Relaxed structures: amorphous C65Si20N15 at 3.011 g/cm³

A learned potential made each cell by melting and quenching, and DFT then relaxed it at 0 K.

A cell of the glass, at a fixed density (C64N14Si20), relaxed in r2SCAN+rVV10:
98
Lattice="9.4423 0 0 0 9.4423 0 0 0 9.4423" pbc="T T T"
Si 0.218 2.851 0.006
C 4.352 0.103 0.21
C 8.725 6.672 0.487
Si 2.705 3.965 0.639
C 4.767 8.281 0.582
N 1.093 4.013 0.681
C 2.044 0.8 0.913
Si 3.723 1.534 1.045
C 9.163 8.005 0.955
C 3.029 6.299 1.086
C 2.409 7.478 1.09
Si 7.148 1.563 1.194
N 7.541 4.787 1.19
Si 7.48 8.621 1.231
N 8.733 2.114 1.251
N 5.927 2.676 1.319
C 8.444 5.754 1.561
C 5.031 7.797 1.97
C 2.079 0.199 2.112
Si 6.171 4.205 2.089
C 6.331 7.582 2.251
C 2.134 8.214 2.381
C 3.528 5.96 2.485
N 7.506 0.484 2.604
C 3.279 3.678 2.571
Si 0.416 7.592 2.618
C 4.426 4.753 2.679
C 2.193 1.462 2.847
C 3.481 2.164 2.791
C 8.956 6.043 2.795
Si 8.848 1.748 2.91
C 4.171 7.218 3.122
C 2.19 4.214 3.475
C 2.429 5.619 3.548
C 1.126 1.968 3.577
C 6.513 7.242 3.725
C 2.918 7.906 3.715
C 6.511 4.428 3.929
N 0.116 8.648 3.885
C 1.186 3.421 3.974
Si 6.729 9.11 4.043
C 5.088 5.036 4.064
Si 7.718 5.828 4.052
C 5.132 6.644 4.211
C 8.342 2.885 4.258
C 2.277 6.665 4.438
N 5.546 0.701 4.531
Si 3.947 1.334 4.528
Si 1.178 0.384 4.585
C 7.009 3.247 4.654
C 9.378 3.698 4.652
C 2.91 9.153 4.669
Si 8.495 8.528 5.223
Si 6.179 1.956 5.584
Si 4.476 4.381 5.714
N 8.389 5.749 5.662
C 4.907 6.896 5.729
C 1.956 6.671 5.838
C 9.016 4.536 5.898
N 0.182 0.235 6.01
C 4.622 2.608 6.069
C 3.229 8.823 6.141
C 3.261 1.953 6.288
C 2.72 4.32 6.258
C 8.475 6.998 6.266
C 4.531 8.11 6.375
C 2.262 3.049 6.499
C 5.138 5.825 6.56
C 2.199 5.573 6.686
C 2.024 7.919 6.696
N 7.108 1.17 6.846
C 0.948 2.856 7.022
C 0.968 8.955 7.033
C 3.164 0.661 7.149
C 9.314 3.781 7.061
Si 8.657 0.84 7.44
C 8.623 7.265 7.599
C 4.814 8.323 7.724
C 1.742 0.601 7.85
C 0.769 1.772 7.989
C 9.272 8.561 7.962
C 4.342 0.207 8.145
C 2.435 6.026 8.065
C 2.253 7.362 8.055
Si 6.024 1.028 8.183
N 8.533 3.572 8.231
Si 4.897 5.841 8.369
C 8.347 6.374 8.649
N 5.893 4.494 8.681
Si 7.535 4.776 8.872
C 5.214 7.548 8.856
Si 5.332 2.972 9.056
C 1.668 0.038 9.222
N 3.679 2.774 9.313
C 3.228 5.509 9.256
C 1.936 8.037 9.281
C 0.479 8.58 9.288
N 7.069 0.349 9.437

A cell of the glass, at a fixed density (C66N16Si20), relaxed in r2SCAN+rVV10:
102
Lattice="9.5484 0 0 0 9.5484 0 0 0 9.5484" pbc="T T T"
C 8.388 1.567 0.145
N 3.272 5.415 0.073
N 0.949 0.586 0.195
N 3.3 9.026 0.169
C 1.777 1.837 0.275
C 4.714 2.415 0.294
C 6.129 2.568 0.3
Si 4.699 7.915 0.295
N 0.616 4.441 0.481
Si 1.664 5.815 0.519
Si 3.509 1.167 0.671
N 8.58 8.244 0.67
C 5.905 9.208 0.731
N 6.7 3.846 0.757
Si 7.585 6.924 1.16
C 8.81 1.854 1.522
Si 0.706 3.068 1.584
C 5.691 6.916 1.693
Si 8.996 9.471 1.844
C 6.055 4.297 1.892
N 1.695 6.44 2.13
C 5.401 5.559 2.16
C 6.035 9.318 2.32
C 3.823 0.97 2.658
C 5.24 0.976 2.701
C 5.471 3.357 2.749
C 8.366 6.219 2.72
N 5.948 2.07 2.805
Si 7.681 1.823 2.925
C 5.439 7.963 2.874
C 3.196 9.208 2.94
C 4.342 5.264 2.996
C 3.921 8.057 3.047
C 7.453 9.478 2.971
Si 0.442 7.07 3.139
C 1.8 0.016 3.167
Si 3.053 6.452 3.188
C 2.949 1.937 3.341
C 4.338 3.883 3.348
C 0.525 8.885 3.338
Si 9.108 4.452 3.354
C 1.673 1.369 3.478
C 3.228 3.167 3.853
C 7.72 6.961 3.909
N 8.393 2.945 3.95
C 7.531 8.494 4.14
C 6.328 7.59 4.157
Si 0.193 1.843 4.763
C 2.346 3.737 4.831
C 0.139 9.393 4.843
C 0.909 6.532 4.92
C 9.419 5.427 4.999
C 2.366 6.198 4.953
C 1.12 3.365 5.257
C 8.184 6.356 5.3
C 8.317 8.85 5.386
C 3.283 7.208 5.531
C 2.886 4.882 5.557
C 4.353 5.031 5.568
C 4.534 6.46 5.612
C 5.899 6.994 5.555
C 6.888 5.827 5.688
C 5.329 4.002 5.839
C 6.668 4.496 5.801
C 2.798 8.53 5.83
C 0.294 4.392 6.012
C 1.242 8.756 5.987
C 3.571 0.111 6.151
C 5.718 1.333 6.249
N 8.553 1.966 6.158
C 4.977 2.619 6.228
C 0.601 7.388 6.177
C 8.628 7.545 6.222
N 4.962 0.158 6.255
Si 8.177 3.58 6.385
Si 7.7 0.612 6.634
C 2.996 1.284 6.671
C 3.686 2.468 6.82
Si 5.642 8.213 7.025
C 2.567 4.801 7.069
C 1.016 0.072 7.221
C 1.058 5.079 7.22
C 1.747 1.301 7.305
C 0.966 6.566 7.417
C 2.902 3.381 7.71
C 9.218 0.057 7.814
Si 3.944 5.892 8.008
N 6.808 9.063 8.007
N 8.155 3.903 8.071
C 1.659 2.505 8.233
N 4.655 7.441 8.168
N 5.27 4.774 8.313
Si 0.293 3.922 8.441
Si 8.324 7.895 8.355
C 1.246 7.066 8.686
Si 6.918 4.82 8.805
Si 1.798 8.813 8.913
C 9.301 0.832 9.01
N 7.548 6.386 9.061
C 6.472 0.282 9.22
Si 4.036 3.884 9.163
C 6.999 1.616 9.373

A cell of the glass, at a fixed density (C64N14Si20), relaxed in r2SCAN+rVV10:
98
Lattice="9.4423 0 0 0 9.4423 0 0 0 9.4423" pbc="T T T"
C 8.688 0.891 0.105
C 7.161 0.957 0.059
C 8.181 6.106 0.159
C 4.674 7.657 0.301
N 8.658 3.447 0.446
C 2.164 4.51 0.411
C 4.748 1.638 0.508
C 5.735 6.638 0.538
C 1.273 8.952 0.483
C 9.35 9.124 0.643
C 6.163 1.857 0.704
C 3.59 2.509 0.912
C 5.555 4.181 0.866
C 4.914 5.451 1.036
C 3.584 7.345 1.124
Si 8.94 4.862 1.349
Si 9.146 2.124 1.411
C 6.276 3.196 1.386
C 7.117 8.487 1.421
C 1.359 4.247 1.502
C 8.62 8.287 1.499
C 6.403 7.255 1.716
Si 2.125 8.164 1.79
C 2.736 2.148 1.911
C 1.364 2.819 2.14
C 3.959 6.134 2.062
N 1.089 6.876 2.338
C 9.227 7.402 2.436
Si 6.57 0.509 2.597
N 7.993 1.755 2.656
N 8.41 4.578 2.953
Si 2.34 5.58 3.047
C 6.163 6.831 3.025
Si 6.99 3.585 3.083
C 4.756 6.635 3.244
N 2.212 9.058 3.239
Si 3.279 0.975 3.285
N 4.955 0.576 3.412
C 1.177 3.041 3.703
C 8.586 7.202 3.683
N 5.692 4.317 3.842
C 2.386 3.921 3.966
C 7.223 6.82 3.952
N 7.173 0.065 4.197
Si 8.218 1.357 4.322
C 4.127 6.954 4.441
Si 9.18 4.065 4.453
C 2.695 6.58 4.64
C 1.299 1.88 4.689
Si 1.651 8.173 4.668
N 7.747 3.023 4.822
C 3.247 3.311 4.823
C 9.288 7.468 4.858
Si 5.662 9.267 4.926
C 2.745 1.875 4.976
C 5.438 4.726 5.023
C 0.282 1.094 5.214
C 7.198 6.472 5.315
C 4.85 7.702 5.411
C 4.373 3.854 5.725
N 6.249 5.582 5.844
C 8.314 7.199 5.929
C 3.068 0.915 6.026
C 0.717 4.546 6.008
C 2.45 9.154 5.994
N 5.18 2.722 6.126
Si 2.234 5.58 6.191
Si 6.85 2.733 6.303
C 5.888 0.365 6.727
N 7.191 1.09 6.708
Si 8.82 0.418 6.805
C 4.655 7.737 6.778
C 3.674 4.44 7.018
C 0.654 3.714 7.118
Si 4.361 1.599 7.201
C 8.449 7.972 7.25
Si 2.911 8.079 7.36
N 7.281 3.818 7.543
C 1.614 6.808 7.482
Si 6.332 5.238 7.578
C 5.71 8.513 7.555
C 1.743 2.932 7.722
C 0.154 7.106 7.798
C 3.173 3.243 7.852
N 4.686 5.004 7.939
Si 8.711 3.207 8.211
C 7.093 7.957 8.202
C 9.335 1.428 8.262
C 1.356 1.732 8.269
Si 2.439 0.344 8.85
C 9.354 6.334 8.942
C 6.886 6.51 8.891
C 5.196 8.842 9.021
C 4.28 0.599 9.116
Si 1.739 6.21 9.245
C 4.526 4.546 9.312
C 3.31 3.658 9.376
C 6.722 8.975 9.427

A cell of the glass, at a fixed density (C66N16Si20), relaxed in r2SCAN+rVV10:
102
Lattice="9.5484 0 0 0 9.5484 0 0 0 9.5484" pbc="T T T"
N 1.304 1.214 0.204
C 6.728 2.303 0.29
C 5.392 6.792 0.483
Si 6.652 8.228 0.519
C 4.039 7.441 0.606
C 9.331 6.961 0.931
C 6.376 3.603 1.026
C 7.515 4.681 0.967
C 1.183 7.71 0.972
Si 4.218 9.258 0.97
C 8.435 0.766 1.307
C 6.986 1.223 1.285
Si 1.401 0.026 1.513
C 8.91 4.437 1.489
C 5.927 0.101 1.57
C 0.111 5.637 1.617
C 8.132 7.71 1.577
C 0.044 3.282 1.808
C 5.558 6.118 1.801
C 3.452 6.931 1.82
C 1.391 5.667 2.131
C 2.013 7.008 2.125
C 8.548 9.034 2.149
N 3.035 9.521 2.072
C 9.14 1.908 2.152
C 6.851 5.54 2.169
C 1.301 3.392 2.463
C 6.266 3.132 2.574
C 4.386 6.284 2.583
C 7.635 6.728 2.647
C 6.86 1.716 2.749
C 1.965 4.569 2.688
C 0.772 1.204 2.842
C 6.019 0.486 2.951
C 1.793 2.234 3.059
C 6.671 4.412 3.238
C 8.212 1.916 3.401
C 3.897 3.344 3.435
C 3.162 2.133 3.473
C 8.842 9.066 3.509
C 3.079 4.522 3.644
Si 3.543 0.303 3.652
C 5.333 3.51 3.734
C 3.814 5.829 3.888
C 8.301 6.75 3.864
N 5.227 0.01 3.959
C 9.235 0.851 3.976
Si 2.284 7.067 3.99
C 7.778 4.311 4.162
C 8.359 3.079 4.296
C 9.003 7.922 4.278
N 2.873 8.557 4.57
C 8.342 5.536 4.779
C 0.202 1.436 5.245
C 9.36 2.758 5.247
C 5.484 3.181 5.245
C 0.136 5.244 5.272
Si 2.317 3.983 5.443
C 1.185 6.255 5.436
Si 5.748 8.877 5.438
Si 4.805 5.922 5.482
N 6.023 7.167 5.504
C 0.473 3.902 5.863
Si 0.264 7.765 5.936
N 6.984 0.41 6.029
N 5.665 4.444 6.105
Si 6.609 2.116 6.292
Si 3.075 8.254 6.281
C 2.179 5.642 6.4
Si 7.324 6.401 6.365
Si 3.791 2.673 6.463
N 4.479 9.119 6.582
Si 1.056 0.79 6.734
C 3.47 6.454 6.661
N 1.49 8.694 6.705
N 8.387 7.652 6.895
N 2.36 1.764 7.278
C 0.269 4.344 7.286
Si 7.839 9.199 7.344
N 5.198 1.968 7.453
C 7.488 3.27 7.57
C 6.181 4.227 7.591
N 9.21 0.55 7.743
C 1.391 5.204 7.703
C 8.586 4.237 7.926
Si 5.098 0.331 7.952
Si 3.126 4.371 8.145
C 6.649 5.612 8.051
C 3.979 6.187 8.125
N 6.577 9.089 8.539
C 0.877 6.252 8.593
C 5.412 6.218 8.656
C 7.744 2.459 8.82
C 7.977 5.292 8.936
Si 2.709 1.711 8.96
Si 5.276 3.18 9.015
N 3.881 0.473 9.1
C 9.159 6.289 9.141
C 3.163 6.999 9.077
Si 9.187 1.336 9.225
C 1.818 7.103 9.262
N 3.529 3.205 9.403
